Relaxed crystal structures

Y3Sb5O12 (I-43m), relaxed in HSE06:
{"group": "I-43m", "cell": {"a": 10.78}, "sites": [["Y", "12d", 0.25, 0.5, 0], ["Sb", "8c", 0.2431, 0.2431, 0.2431], ["Sb", "12e", 0.2837, 0, 0], ["O", "24g", 0.0999, 0.0999, 0.3973], ["O", "24g", 0.1392, 0.1392, 0.6613]]}

Y2MgTe4 (Fd-3m), relaxed in HSE06:
{"group": "Fd-3m", "origin": 2, "cell": {"a": 12.524}, "sites": [["Y", "16c", 0, 0, 0], ["Mg", "8b", 0.375, 0.375, 0.375], ["Te", "32e", 0.2456, 0.2456, 0.2456]]}

La3YO6 (R-3), relaxed in HSE06:
{"group": "R-3", "cell": {"a": 10.11, "c": 11.777}, "sites": [["La", "18f", 0.0385, 0.2659, 0.2092], ["Y", "3a", 0, 0, 0], ["Y", "3b", 0, 0, 0.5], ["O", "18f", 0.0273, 0.1844, 0.8774], ["O", "18f", 0.0309, 0.2126, 0.4057]]}

La3YO6 (Ia-3), relaxed in HSE06:
{"group": "Ia-3", "cell": {"a": 11.163}, "sites": [["Y", "8b", 0.25, 0.25, 0.25], ["La", "24d", 0.9681, 0, 0.25], ["O", "48e", 0.3844, 0.1544, 0.3768]]}

BaY2MgO5 (Immm), relaxed in HSE06:
{"group": "Immm", "cell": {"a": 3.761, "b": 5.766, "c": 11.348}, "sites": [["Ba", "2a", 0, 0, 0], ["Y", "4j", 0.5, 0, 0.2954], ["Mg", "2c", 0.5, 0.5, 0], ["O", "2d", 0.5, 0, 0.5], ["O", "8l", 0, 0.24, 0.351]]}

BaY2MgO5 (Pnma), relaxed in HSE06:
{"group": "Pnma", "cell": {"a": 12.289, "b": 5.683, "c": 7.083}, "sites": [["Ba", "4c", 0.8999, 0.25, 0.9224], ["Y", "4c", 0.2926, 0.25, 0.1217], ["Y", "4c", 0.0732, 0.25, 0.3957], ["Mg", "4c", 0.6516, 0.25, 0.691], ["O", "8d", 0.4327, 0.9947, 0.1651], ["O", "8d", 0.2265, 0.5037, 0.3563], ["O", "4c", 0.1005, 0.25, 0.072]]}

CaY2Te4 (P2/m), relaxed in HSE06:
{"group": "P2/m", "cell": {"a": 7.514, "b": 4.4, "c": 7.73, "beta": 107.76}, "sites": [["Ca", "1a", 0, 0, 0], ["Y", "1f", 0, 0.5, 0.5], ["Y", "1g", 0.5, 0, 0.5], ["Te", "2m", 0.2444, 0, 0.7367], ["Te", "2n", 0.2602, 0.5, 0.2556]]}

Y3GaO6 (Cmc21), relaxed in HSE06:
{"group": "Cmc2_1", "cell": {"a": 8.833, "b": 11.09, "c": 5.393}, "sites": [["Y", "4a", 0, 0.1021, 0], ["Y", "8b", 0.1936, 0.3945, 0.0464], ["Ga", "4a", 0, 0.3066, 0.5792], ["O", "4a", 0, 0.2857, 0.2419], ["O", "4a", 0, 0.4594, 0.7235], ["O", "8b", 0.1573, 0.2356, 0.7569], ["O", "8b", 0.1605, 0.0165, 0.2741]]}
